Relaxed point defects in GeSiO4 (P3121)

Each is one defect in a periodic cell, named by the atoms that it adds and removes. Nearby atoms may have rearranged, and its site needn't be the most stable one. Unless it was free, the lattice is the bulk crystal's, which may come from another functional.

One interstitial He atom (Ge9HeO36Si9), relaxed in r2SCAN with the lattice free:
55
Lattice="-0.0064 0.003 11.0861 7.4783 4.2904 -11.0892 -0.0219 8.6167 11.0885" pbc="T T T"
O 5.854 3.738 -6.105
Ge 6.352 6.272 -3.705
O 5.734 4.772 -3.1
O 3.837 3.096 -2.397
O 6.334 7.41 -2.39
Si 4.786 4.299 -1.869
Si 7.312 8.6 -1.882
O 1.392 1.207 -1.406
O 6.376 9.821 -1.378
O 3.822 5.493 -1.348
O 5.716 3.823 -0.628
Ge 1.379 2.309 -0.063
Ge 6.339 10.935 -0.045
O 2.967 2.539 0.599
O 5.419 6.867 0.586
Si 6.337 6.26 1.776
O 5.789 4.834 2.312
He 1.643 2.868 2.738
O 6.323 7.287 3.035
O 3.908 2.966 3.061
Ge 4.852 4.28 3.663
Ge 7.261 8.595 3.67
O 3.825 5.535 4.276
O 6.242 9.838 4.311
O 1.299 1.2 4.363
O 0.801 3.726 4.971
O 3.325 8.019 4.978
Si 1.359 2.312 5.541
Si 3.876 6.592 5.509
Si 6.349 10.916 5.522
O 2.882 2.557 6.045
O 5.389 6.831 6.04
O 2.988 6.024 6.745
O 0.489 1.769 6.798
O 5.464 10.387 6.773
Ge 1.382 6.259 7.35
Ge 3.848 10.591 7.362
O 0.776 4.757 7.962
O 3.268 9.069 7.951
O 1.361 7.406 8.657
Si 2.314 8.606 9.182
O 0.772 3.833 10.445
O 3.227 8.138 10.439
Ge 3.813 6.63 11.059
O 0.452 6.927 11.665
O 0.335 1.69 12.269
O 5.351 10.293 12.324
O 2.826 6.06 12.374
Si 1.315 6.324 12.901
Si 3.86 10.559 12.893
O 0.693 4.926 13.415
O 3.259 9.156 13.44
O 1.28 7.346 14.159
Ge 2.301 8.596 14.78
O 0.4 6.821 17.11
